Relaxed structures: amorphous Hf0.5Ta0.5O1.93N0.21 on 4H-SiC

The learned potential PET-MAD made the insulator by melting and quenching. DFT then relaxed each cell, the stacks only partly.

A periodic stack with two interfaces, and hydrogen caps where the channel is cut (C120H24Hf15N7O69Si120Ta15), relaxed in r2SCAN:
370
Lattice="9.2284 5.328 0 -9.2284 5.328 0 0 0 45.658" pbc="T T T"
Si 0.012 0.026 0.008
Si -4.645 2.689 0.025
Si -1.566 2.672 0.005
Si 1.53 2.683 0.016
Si 4.614 2.706 0.024
Si -6.16 5.338 0.012
Si 6.143 5.344 -0.001
Si -0.017 5.351 -0.001
Si -1.54 8.012 0.044
Si 1.544 7.994 0.005
C -3.103 1.793 0.625
C -0.016 1.796 0.627
C 3.082 1.791 0.616
C -7.696 4.447 0.621
C -1.541 4.448 0.621
C -4.618 4.468 0.623
C 1.52 4.456 0.617
C 4.601 4.47 0.613
C 7.696 4.463 0.616
C -3.087 7.137 0.639
C 0.001 7.122 0.635
C 3.071 7.107 0.629
Si -0.005 1.781 2.514
Si -4.614 4.446 2.511
Si -1.536 4.438 2.509
Si 1.533 4.443 2.506
Si 4.611 4.447 2.508
Si 7.694 4.443 2.512
Si -6.148 7.104 2.511
Si -3.08 7.107 2.519
Si 0.003 7.106 2.517
Si 3.077 7.101 2.512
Si 6.145 7.106 2.513
Si 1.536 9.766 2.514
C -1.538 0.888 3.142
C 1.538 0.888 3.142
C -6.152 3.552 3.142
C -3.076 3.552 3.142
C 0 3.552 3.142
C 3.076 3.552 3.142
C 6.152 3.552 3.142
C -4.614 6.216 3.142
C -1.538 6.216 3.142
C 1.538 6.216 3.142
C 4.614 6.216 3.142
C 0 8.88 3.142
Si -1.538 0.888 5.036
Si 1.538 0.888 5.036
Si -6.152 3.552 5.036
Si -3.076 3.552 5.036
Si 0 3.552 5.036
Si 3.076 3.552 5.036
Si 6.152 3.552 5.036
Si -4.614 6.216 5.036
Si -1.538 6.216 5.036
Si 1.538 6.216 5.036
Si 4.614 6.216 5.036
Si 0 8.88 5.036
C -3.076 1.776 5.666
C 0 1.776 5.666
C 3.076 1.776 5.666
C -7.69 4.44 5.666
C -4.614 4.44 5.666
C -1.538 4.44 5.666
C 1.538 4.44 5.666
C 4.614 4.44 5.666
C 7.69 4.44 5.666
C -3.076 7.104 5.666
C 0 7.104 5.666
C 3.076 7.104 5.666
Si -3.076 1.776 7.554
Si 0 1.776 7.554
Si 3.076 1.776 7.554
Si -7.69 4.44 7.554
Si -4.614 4.44 7.554
Si -1.538 4.44 7.554
Si 1.538 4.44 7.554
Si 4.614 4.44 7.554
Si 7.69 4.44 7.554
Si -3.076 7.104 7.554
Si 0 7.104 7.554
Si 3.076 7.104 7.554
C 0 0 8.178
C -4.614 2.664 8.178
C -1.538 2.664 8.178
C 1.538 2.664 8.178
C 4.614 2.664 8.178
C -6.152 5.328 8.178
C -3.076 5.328 8.178
C 0 5.328 8.178
C 3.076 5.328 8.178
C 6.152 5.328 8.178
C -1.538 7.992 8.178
C 1.538 7.992 8.178
Si 0 0 10.071
Si -4.614 2.664 10.071
Si -1.538 2.664 10.071
Si 1.538 2.664 10.071
Si 4.614 2.664 10.071
Si -6.152 5.328 10.071
Si -3.076 5.328 10.071
Si 0 5.328 10.071
Si 3.076 5.328 10.071
Si 6.152 5.328 10.071
Si -1.538 7.992 10.071
Si 1.538 7.992 10.071
C -3.076 1.776 10.702
C 0 1.776 10.702
C 3.076 1.776 10.702
C -7.69 4.44 10.702
C -4.614 4.44 10.702
C -1.538 4.44 10.702
C 1.538 4.44 10.702
C 4.614 4.44 10.702
C 7.69 4.44 10.702
C -3.076 7.104 10.702
C 0 7.104 10.702
C 3.076 7.104 10.702
H -3.076 1.776 11.772
H 0 1.776 11.772
H 3.076 1.776 11.772
H -7.69 4.44 11.772
H -4.614 4.44 11.772
H -1.538 4.44 11.772
H 1.538 4.44 11.772
H 4.614 4.44 11.772
H 7.69 4.44 11.772
H -3.076 7.104 11.772
H 0 7.104 11.772
H 3.076 7.104 11.772
H -3.076 1.776 15.632
H 0 1.776 15.632
H 3.076 1.776 15.632
H -7.69 4.44 15.632
H -4.614 4.44 15.632
H -1.538 4.44 15.632
H 1.538 4.44 15.632
H 4.614 4.44 15.632
H 7.69 4.44 15.632
H -3.076 7.104 15.632
H 0 7.104 15.632
H 3.076 7.104 15.632
C -3.076 1.776 16.702
C 0 1.776 16.702
C 3.076 1.776 16.702
C -7.69 4.44 16.702
C -4.614 4.44 16.702
C -1.538 4.44 16.702
C 1.538 4.44 16.702
C 4.614 4.44 16.702
C 7.69 4.44 16.702
C -3.076 7.104 16.702
C 0 7.104 16.702
C 3.076 7.104 16.702
Si 0 0 17.333
Si -4.614 2.664 17.333
Si -1.538 2.664 17.333
Si 1.538 2.664 17.333
Si 4.614 2.664 17.333
Si -6.152 5.328 17.333
Si -3.076 5.328 17.333
Si 0 5.328 17.333
Si 3.076 5.328 17.333
Si 6.152 5.328 17.333
Si -1.538 7.992 17.333
Si 1.538 7.992 17.333
C 0 0 19.227
C -4.614 2.664 19.227
C -1.538 2.664 19.227
C 1.538 2.664 19.227
C 4.614 2.664 19.227
C -6.152 5.328 19.227
C -3.076 5.328 19.227
C 0 5.328 19.227
C 3.076 5.328 19.227
C 6.152 5.328 19.227
C -1.538 7.992 19.227
C 1.538 7.992 19.227
Si -3.076 1.776 19.85
Si 0 1.776 19.85
Si 3.076 1.776 19.85
Si -7.69 4.44 19.85
Si -4.614 4.44 19.85
Si -1.538 4.44 19.85
Si 1.538 4.44 19.85
Si 4.614 4.44 19.85
Si 7.69 4.44 19.85
Si -3.076 7.104 19.85
Si 0 7.104 19.85
Si 3.076 7.104 19.85
C -3.076 1.776 21.738
C 0 1.776 21.738
C 3.076 1.776 21.738
C -7.69 4.44 21.738
C -4.614 4.44 21.738
C -1.538 4.44 21.738
C 1.538 4.44 21.738
C 4.614 4.44 21.738
C 7.69 4.44 21.738
C -3.076 7.104 21.738
C 0 7.104 21.738
C 3.076 7.104 21.738
Si -1.538 0.888 22.369
Si 1.538 0.888 22.369
Si -6.152 3.552 22.369
Si -3.076 3.552 22.369
Si 0 3.552 22.369
Si 3.076 3.552 22.369
Si 6.152 3.552 22.369
Si -4.614 6.216 22.369
Si -1.538 6.216 22.369
Si 1.538 6.216 22.369
Si 4.614 6.216 22.369
Si 0 8.88 22.369
C -1.538 0.888 24.262
C 1.538 0.888 24.262
C -6.152 3.552 24.262
C -3.076 3.552 24.262
C 0 3.552 24.262
C 3.076 3.552 24.262
C 6.152 3.552 24.262
C -4.614 6.216 24.262
C -1.538 6.216 24.262
C 1.538 6.216 24.262
C 4.614 6.216 24.262
C 0 8.88 24.262
Si -3.066 1.773 24.886
Si -0.005 1.777 24.887
Si -4.611 4.435 24.887
Si -1.536 4.433 24.895
Si 1.54 4.434 24.88
Si 4.614 4.447 24.878
Si -6.155 7.096 24.876
Si -3.074 7.098 24.898
Si 0 7.105 24.893
Si 3.072 7.095 24.891
Si -1.537 9.764 24.884
Si 1.546 9.758 24.922
C -0.001 1.766 26.777
C -4.598 4.411 26.772
C -1.524 4.423 26.784
C 1.548 4.411 26.759
C 4.618 4.446 26.761
C -6.155 7.078 26.754
C -3.08 7.082 26.816
C 0 7.096 26.773
C 3.072 7.07 26.783
C 6.176 7.087 26.764
C -1.531 9.746 26.757
C 1.568 9.738 26.865
Si 1.536 2.636 27.347
Si 4.596 2.673 27.325
Si 4.619 7.949 27.339
Si -6.097 5.315 27.44
Si -3.06 5.285 27.405
Si 0.019 5.318 27.388
Si 3.07 5.292 27.405
Si 6.165 5.305 27.395
Si -1.529 7.976 27.406
Si 0.003 10.642 27.391
Si -1.525 2.657 27.46
Si 1.539 7.93 27.46
O 4.405 2.818 28.94
O 1.549 2.559 29.036
O 4.693 7.841 28.973
O -1.528 8.086 29.048
N -0.035 0.062 29.096
O -3.009 5.183 29.061
O 2.953 5.189 29.077
N 0.108 5.345 29.084
O -5.833 5.407 29.068
N 6.234 5.354 29.131
O 1.563 7.665 29.091
N -1.516 2.671 29.233
Ta 6.09 7.066 30.073
Hf -1.497 9.663 30.211
Ta 3.086 2.894 30.307
Ta 1.636 6.125 30.295
Hf -1.238 4.664 30.361
Ta 0.146 1.397 30.452
Hf -4.535 5.299 30.565
O -1.668 0.979 31.212
O 1.999 1.531 31.167
O -3.686 3.508 31.227
O -4.774 7.271 31.297
O -0.152 3.172 31.373
O 2.449 4.32 31.377
O -2.594 5.943 31.398
O 0.241 5.636 31.564
O 2.516 7.229 31.599
O -8.918 5.189 31.743
O 5.182 6.409 31.734
O -2.474 9.103 31.947
O -5.892 4.617 32.038
Hf 4.093 8.031 32.505
Ta -2.95 7.304 32.666
Ta 0.892 3.844 32.908
Hf -7.394 5.562 33.042
Hf 5.876 5.193 33.25
N 1.885 2.334 33.679
O 5 3.445 33.74
O -4.171 6.327 33.746
O -1.462 7.081 33.651
O -0.666 4.132 33.851
O 4.157 6.228 33.948
O 1.547 5.32 33.953
O -4.664 3.544 34.298
O 0.998 9.509 34.38
Ta 3.658 2.324 34.78
O -6.201 5.679 34.843
O 6.842 5.612 34.855
Hf -0.32 5.84 34.98
Ta 2.971 5.796 35.315
Ta -4.354 5.051 35.412
O -2.456 5.505 35.637
O 1.475 7.006 35.609
O 3.14 3.981 35.687
Ta 0.718 8.866 36.092
O -0.817 7.691 36.165
N -4.639 6.918 36.297
O -0.125 4.766 36.578
Ta 7.167 5.665 36.814
O 3.925 6.55 36.77
O -0.286 10.365 36.794
O -2.133 2.232 36.857
O 6.258 3.985 37.018
Hf -2.716 7.321 36.957
O -4.167 4.077 37.116
O 2.1 8.858 37.397
Hf -1.732 4.176 37.52
Hf 3.869 8.085 37.955
O -2.332 5.992 38.285
O 6.724 5.771 38.768
O -0.821 3.496 39.098
O 4.572 7.266 39.557
Ta 5.826 5.972 40.364
Hf -0.337 3.529 40.947
O 4.56 4.657 41.071
O 7.143 4.925 41.336
O 1.295 4.437 41.383
O -2.7 2.04 41.553
O 3.263 2.047 41.684
O 2.735 7.248 41.705
O -3.068 7.423 41.727
O 0.043 1.728 41.759
O -4.778 4.153 41.765
O -7.516 4.662 41.787
O -1.724 4.693 41.755
O -0.106 6.879 41.847
Ta 4.673 3.088 42.174
Hf 1.547 5.943 42.639
Ta 2.896 8.848 42.623
Hf 1.746 1.145 42.713
Hf -3.195 3.713 42.837
Hf 7.69 6.048 42.83
Ta -1.66 6.525 42.782
O 0.053 0.149 44.001
O -1.724 2.58 44
O -4.704 2.842 44.025
O 4.632 2.854 44.023
O -6.283 5.283 44.013
O 2.932 5.319 43.994
N -2.929 5.4 43.955
O 6.255 5.354 44.027
O -0.052 5.495 44.007
O 1.666 7.948 44.017
O 1.567 2.59 44.06
O -1.542 7.934 44.063
Si 3.052 5.335 45.617
Si -3.07 5.368 45.646

A periodic stack with two interfaces, and hydrogen caps where the channel is cut (C120H24Hf15N7O69Si120Ta15), relaxed in r2SCAN:
370
Lattice="9.2284 5.328 0 -9.2284 5.328 0 0 0 44.0075" pbc="T T T"
Si 1.53 2.629 0.014
Si -4.574 2.659 0.031
Si -1.506 2.663 0.046
Si -9.197 5.325 0.046
Si -6.136 5.304 0.046
Si -3.097 5.338 0.004
Si 6.128 5.344 0.013
Si 1.545 7.995 0.052
C -3.092 7.138 0.529
C 1.514 4.439 0.559
C -1.55 4.452 0.608
C 4.587 4.458 0.616
C 7.687 4.455 0.608
C -6.146 7.092 0.618
C -0.009 7.09 0.576
C 3.09 7.103 0.609
C -3.054 1.782 0.657
C 0.006 1.766 0.67
C -4.604 4.432 0.663
C 1.553 9.758 0.665
Si -3.07 1.777 2.528
Si 0 1.771 2.533
Si -7.686 4.438 2.535
Si -4.611 4.437 2.531
Si -1.538 4.444 2.507
Si 1.531 4.442 2.486
Si 4.607 4.442 2.505
Si 7.689 4.442 2.503
Si -6.148 7.101 2.509
Si -3.081 7.114 2.475
Si -0.005 7.096 2.491
Si 3.082 7.1 2.511
C -1.538 0.888 3.142
C 1.538 0.888 3.142
C -6.152 3.552 3.142
C -3.076 3.552 3.142
C 0 3.552 3.142
C 3.076 3.552 3.142
C 6.152 3.552 3.142
C -4.614 6.216 3.142
C -1.538 6.216 3.142
C 1.538 6.216 3.142
C 4.614 6.216 3.142
C 0 8.88 3.142
Si -1.538 0.888 5.036
Si 1.538 0.888 5.036
Si -6.152 3.552 5.036
Si -3.076 3.552 5.036
Si 0 3.552 5.036
Si 3.076 3.552 5.036
Si 6.152 3.552 5.036
Si -4.614 6.216 5.036
Si -1.538 6.216 5.036
Si 1.538 6.216 5.036
Si 4.614 6.216 5.036
Si 0 8.88 5.036
C -3.076 1.776 5.666
C 0 1.776 5.666
C 3.076 1.776 5.666
C -7.69 4.44 5.666
C -4.614 4.44 5.666
C -1.538 4.44 5.666
C 1.538 4.44 5.666
C 4.614 4.44 5.666
C 7.69 4.44 5.666
C -3.076 7.104 5.666
C 0 7.104 5.666
C 3.076 7.104 5.666
Si -3.076 1.776 7.554
Si 0 1.776 7.554
Si 3.076 1.776 7.554
Si -7.69 4.44 7.554
Si -4.614 4.44 7.554
Si -1.538 4.44 7.554
Si 1.538 4.44 7.554
Si 4.614 4.44 7.554
Si 7.69 4.44 7.554
Si -3.076 7.104 7.554
Si 0 7.104 7.554
Si 3.076 7.104 7.554
C 0 0 8.178
C -4.614 2.664 8.178
C -1.538 2.664 8.178
C 1.538 2.664 8.178
C 4.614 2.664 8.178
C -6.152 5.328 8.178
C -3.076 5.328 8.178
C 0 5.328 8.178
C 3.076 5.328 8.178
C 6.152 5.328 8.178
C -1.538 7.992 8.178
C 1.538 7.992 8.178
Si 0 0 10.071
Si -4.614 2.664 10.071
Si -1.538 2.664 10.071
Si 1.538 2.664 10.071
Si 4.614 2.664 10.071
Si -6.152 5.328 10.071
Si -3.076 5.328 10.071
Si 0 5.328 10.071
Si 3.076 5.328 10.071
Si 6.152 5.328 10.071
Si -1.538 7.992 10.071
Si 1.538 7.992 10.071
C -3.076 1.776 10.702
C 0 1.776 10.702
C 3.076 1.776 10.702
C -7.69 4.44 10.702
C -4.614 4.44 10.702
C -1.538 4.44 10.702
C 1.538 4.44 10.702
C 4.614 4.44 10.702
C 7.69 4.44 10.702
C -3.076 7.104 10.702
C 0 7.104 10.702
C 3.076 7.104 10.702
H -3.076 1.776 11.772
H 0 1.776 11.772
H 3.076 1.776 11.772
H -7.69 4.44 11.772
H -4.614 4.44 11.772
H -1.538 4.44 11.772
H 1.538 4.44 11.772
H 4.614 4.44 11.772
H 7.69 4.44 11.772
H -3.076 7.104 11.772
H 0 7.104 11.772
H 3.076 7.104 11.772
H -3.076 1.776 15.632
H 0 1.776 15.632
H 3.076 1.776 15.632
H -7.69 4.44 15.632
H -4.614 4.44 15.632
H -1.538 4.44 15.632
H 1.538 4.44 15.632
H 4.614 4.44 15.632
H 7.69 4.44 15.632
H -3.076 7.104 15.632
H 0 7.104 15.632
H 3.076 7.104 15.632
C -3.076 1.776 16.702
C 0 1.776 16.702
C 3.076 1.776 16.702
C -7.69 4.44 16.702
C -4.614 4.44 16.702
C -1.538 4.44 16.702
C 1.538 4.44 16.702
C 4.614 4.44 16.702
C 7.69 4.44 16.702
C -3.076 7.104 16.702
C 0 7.104 16.702
C 3.076 7.104 16.702
Si 0 0 17.333
Si -4.614 2.664 17.333
Si -1.538 2.664 17.333
Si 1.538 2.664 17.333
Si 4.614 2.664 17.333
Si -6.152 5.328 17.333
Si -3.076 5.328 17.333
Si 0 5.328 17.333
Si 3.076 5.328 17.333
Si 6.152 5.328 17.333
Si -1.538 7.992 17.333
Si 1.538 7.992 17.333
C 0 0 19.227
C -4.614 2.664 19.227
C -1.538 2.664 19.227
C 1.538 2.664 19.227
C 4.614 2.664 19.227
C -6.152 5.328 19.227
C -3.076 5.328 19.227
C 0 5.328 19.227
C 3.076 5.328 19.227
C 6.152 5.328 19.227
C -1.538 7.992 19.227
C 1.538 7.992 19.227
Si -3.076 1.776 19.85
Si 0 1.776 19.85
Si 3.076 1.776 19.85
Si -7.69 4.44 19.85
Si -4.614 4.44 19.85
Si -1.538 4.44 19.85
Si 1.538 4.44 19.85
Si 4.614 4.44 19.85
Si 7.69 4.44 19.85
Si -3.076 7.104 19.85
Si 0 7.104 19.85
Si 3.076 7.104 19.85
C -3.076 1.776 21.738
C 0 1.776 21.738
C 3.076 1.776 21.738
C -7.69 4.44 21.738
C -4.614 4.44 21.738
C -1.538 4.44 21.738
C 1.538 4.44 21.738
C 4.614 4.44 21.738
C 7.69 4.44 21.738
C -3.076 7.104 21.738
C 0 7.104 21.738
C 3.076 7.104 21.738
Si -1.538 0.888 22.369
Si 1.538 0.888 22.369
Si -6.152 3.552 22.369
Si -3.076 3.552 22.369
Si 0 3.552 22.369
Si 3.076 3.552 22.369
Si 6.152 3.552 22.369
Si -4.614 6.216 22.369
Si -1.538 6.216 22.369
Si 1.538 6.216 22.369
Si 4.614 6.216 22.369
Si 0 8.88 22.369
C -1.538 0.888 24.262
C 1.538 0.888 24.262
C -6.152 3.552 24.262
C -3.076 3.552 24.262
C 0 3.552 24.262
C 3.076 3.552 24.262
C 6.152 3.552 24.262
C -4.614 6.216 24.262
C -1.538 6.216 24.262
C 1.538 6.216 24.262
C 4.614 6.216 24.262
C 0 8.88 24.262
Si -3.075 1.777 24.887
Si -0.002 1.776 24.905
Si -4.613 4.437 24.896
Si -1.535 4.436 24.901
Si 1.534 4.432 24.9
Si 4.612 4.442 24.883
Si -6.149 7.103 24.896
Si -3.075 7.104 24.887
Si 0 7.1 24.888
Si 3.074 7.107 24.89
Si -1.533 9.767 24.897
Si 1.539 9.762 24.899
C 0.001 1.772 26.802
C -4.61 4.43 26.794
C -1.536 4.433 26.791
C 1.536 4.417 26.8
C 4.615 4.448 26.784
C -6.134 7.101 26.78
C -3.074 7.111 26.776
C 0 7.091 26.765
C 3.07 7.105 26.792
C 6.151 7.099 26.763
C -1.523 9.761 26.812
C 1.547 9.75 26.797
Si 1.55 2.631 27.438
Si 4.623 2.673 27.38
Si -9.201 5.334 27.408
Si -6.136 5.322 27.424
Si -3.078 5.328 27.386
Si -0.007 5.316 27.426
Si 3.067 5.322 27.362
Si 6.162 5.326 27.373
Si -1.528 7.97 27.401
Si 1.524 7.969 27.415
Si 4.614 7.987 27.4
Si -1.537 2.664 27.464
O 4.689 2.817 29.026
O -6.176 5.352 29.035
O -3.041 5.417 29.01
O 2.949 5.393 29.029
O 6.156 5.392 29.042
O 1.583 2.473 29.059
O -9.087 5.272 29.083
O 1.429 7.834 29.094
O -1.452 7.946 29.059
O 4.652 7.878 29.06
N -1.655 2.609 29.171
N 0.017 5.411 29.161
Ta 6.155 7.078 29.93
Ta 1.566 5.994 30.135
Hf -1.719 5.878 30.348
Hf -7.359 6.31 30.325
Hf -0.121 8.988 30.284
Ta 4.818 2.81 30.894
O -0.165 7.091 31.343
O 1.641 9.55 31.253
O 1.491 4.57 31.416
O -5.855 7.124 31.4
O -2.882 7.256 31.375
O 4.958 4.414 31.807
O -2.223 4.675 31.84
O 6.259 6.84 31.81
O 2.45 6.877 31.813
O -1.309 9.575 31.763
O 0.61 1.312 31.906
O -5.06 3.751 32.5
Ta 2.376 8.513 32.832
Ta 6.269 5.315 33.084
Ta 1.467 5.308 33.19
Hf -0.871 8.055 33.193
Ta -3.444 4.477 33.264
Ta 0.36 0.701 33.616
O 0.967 7.087 33.843
N 0.702 9.46 33.775
O -4.065 6.05 33.885
O -1.434 0.839 33.986
O 0.114 4.405 33.993
O -2.579 8.884 33.977
O 2.828 4.899 34.248
O 5.139 5.777 34.383
O -1.565 6.616 34.383
O 2.994 8.308 34.645
O -2.53 3.893 34.739
O 1.507 1.606 34.782
O 4.011 2.661 35.096
Hf -3.27 7.3 35.424
Hf -0.955 4.985 35.655
Hf 4.119 4.555 35.805
Ta 1.545 8.147 35.944
Ta 2.643 1.729 36.343
O -7.41 4.735 36.453
O 0.538 6.318 36.464
O 5.836 3.616 36.669
N -2.17 6.227 36.941
O -4.904 6.308 36.943
O -0.403 3.702 37.045
N 2.558 3.692 36.972
O -0.107 8.595 36.981
O 4.762 5.823 37.239
O 2.623 7.623 37.329
O 7.837 5.734 37.578
O -3.851 3.615 37.682
N 1.278 1.616 37.779
Hf 0.381 10.39 37.932
Ta 1.087 3.482 38.168
Hf -3.597 5.445 38.205
Hf -0.554 6.945 38.238
Hf 6.311 4.761 38.311
Hf 4.355 7.442 38.305
O -1.425 8.772 39.146
O 0.242 5.063 39.265
O 5.657 6.423 39.48
O -2.001 5.96 39.621
O 4.976 3.771 39.71
O 3.009 5.624 39.85
O -8.146 5.076 39.882
O -4.779 5.69 39.873
N 0.755 7.551 39.911
O -0.467 2.871 40.009
O 2.191 2.935 39.99
O 3.548 8.358 40.135
O -2.918 3.676 40.417
O 7.99 5.737 40.547
Ta -1.104 4.59 40.63
Ta 3.562 3.926 40.82
Ta 2.266 7.082 40.847
Hf 0.633 1.447 40.943
Hf -0.375 9.105 40.893
Hf -2.693 1.603 41.17
Ta -4.621 4.492 41.24
O -0.205 5.252 42.228
O 4.307 2.922 42.318
O 2.954 5.405 42.288
O -1.4 8.165 42.317
O 1.492 2.499 42.413
O -4.437 2.685 42.382
O -1.392 2.653 42.406
O -5.987 5.162 42.405
O -8.992 5.295 42.428
O -3.204 5.271 42.364
O 6 5.473 42.406
O 1.577 8.015 42.413
Si 4.561 2.711 43.936
Si -0.042 5.314 43.913
Si -1.528 8.028 43.933
Si 3.052 5.338 43.964
